Relaxed structures from a DFT study of rutile TiO2 with 1 Sn for Ti in 8 formula units; (110) film at -2% biaxial strain

They can include metastable forms, forms that only their symmetry keeps from distorting, and reference structures, such as a clean host or a free molecule. Many lattices were held, and may come from another functional. Learned potentials proposed many of the starting structures, and made any amorphous part.

A crystal, started in the rutile structure (SnTi7O16), loosely relaxed in PBEsol while clamped as a (110) film:
{"group": "Imm2", "cell": {"a": 6.422, "b": 11.657, "c": 6.597}, "sites": [["O", "4c", 0.1887, 0, 0.9983], ["O", "4c", 0.1954, 0.5, 0.999], ["O", "4d", 0, 0.1237, 0.3052], ["O", "4d", 0, 0.1239, 0.6951], ["O", "4d", 0, 0.367, 0.2949], ["O", "4d", 0, 0.368, 0.7019], ["O", "8e", 0.1965, 0.2486, 0.9985], ["Sn", "2b", 0, 0.5, 0.4968], ["Ti", "2a", 0, 0, 0.5088], ["Ti", "4d", 0, 0.1273, 0.0152], ["Ti", "4d", 0, 0.2458, 0.5087], ["Ti", "4d", 0, 0.3749, 0.004]]}

A crystal, started in the rutile structure (SnTi7O16), relaxed in PBEsol while clamped as a (110) film:
{"group": "C2/m", "cell": {"a": 13.403, "b": 6.422, "c": 6.623, "beta": 119.57}, "sites": [["O", "4g", 0, 0.1886, 0], ["O", "4h", 0, 0.3048, 0.5], ["O", "4i", 0.1223, 0, 0.8191], ["O", "4i", 0.1247, 0, 0.4325], ["O", "4i", 0.1316, 0.5, 0.9267], ["O", "4i", 0.1327, 0.5, 0.3343], ["O", "8j", 0.2486, 0.1964, 0.2487], ["Sn", "2b", 0, 0.5, 0], ["Ti", "2c", 0, 0, 0.5], ["Ti", "4i", 0.1251, 0.5, 0.6096], ["Ti", "4i", 0.1273, 0, 0.1486], ["Ti", "4i", 0.2457, 0, 0.7692]]}

A crystal, started in the rutile structure (SnTi7O16), relaxed in r2SCAN+rVV10 while clamped as a (110) film:
{"group": "C2/m", "cell": {"a": 13.423, "b": 6.397, "c": 6.597, "beta": 119.42}, "sites": [["O", "4g", 0, 0.1892, 0], ["O", "4h", 0, 0.3045, 0.5], ["O", "4i", 0.1227, 0, 0.82], ["O", "4i", 0.1246, 0, 0.4317], ["O", "4i", 0.1311, 0.5, 0.9266], ["O", "4i", 0.132, 0.5, 0.3333], ["O", "8j", 0.2487, 0.1966, 0.2489], ["Sn", "2b", 0, 0.5, 0], ["Ti", "2c", 0, 0, 0.5], ["Ti", "4i", 0.1252, 0.5, 0.6115], ["Ti", "4i", 0.127, 0, 0.1455], ["Ti", "4i", 0.2459, 0, 0.7673]]}

A crystal, started in the rutile structure (SnTi7O16), relaxed in LDA while clamped as a (110) film:
{"group": "C2/m", "cell": {"a": 13.298, "b": 6.343, "c": 6.55, "beta": 119.49}, "sites": [["O", "4g", 0, 0.1888, 0], ["O", "4h", 0, 0.3043, 0.5], ["O", "4i", 0.1222, 0, 0.8206], ["O", "4i", 0.1248, 0, 0.4319], ["O", "4i", 0.1316, 0.5, 0.9256], ["O", "4i", 0.1331, 0.5, 0.3349], ["O", "8j", 0.2487, 0.197, 0.2485], ["Sn", "2b", 0, 0.5, 0], ["Ti", "2c", 0, 0, 0.5], ["Ti", "4i", 0.1251, 0.5, 0.6126], ["Ti", "4i", 0.1273, 0, 0.1444], ["Ti", "4i", 0.2455, 0, 0.7656]]}
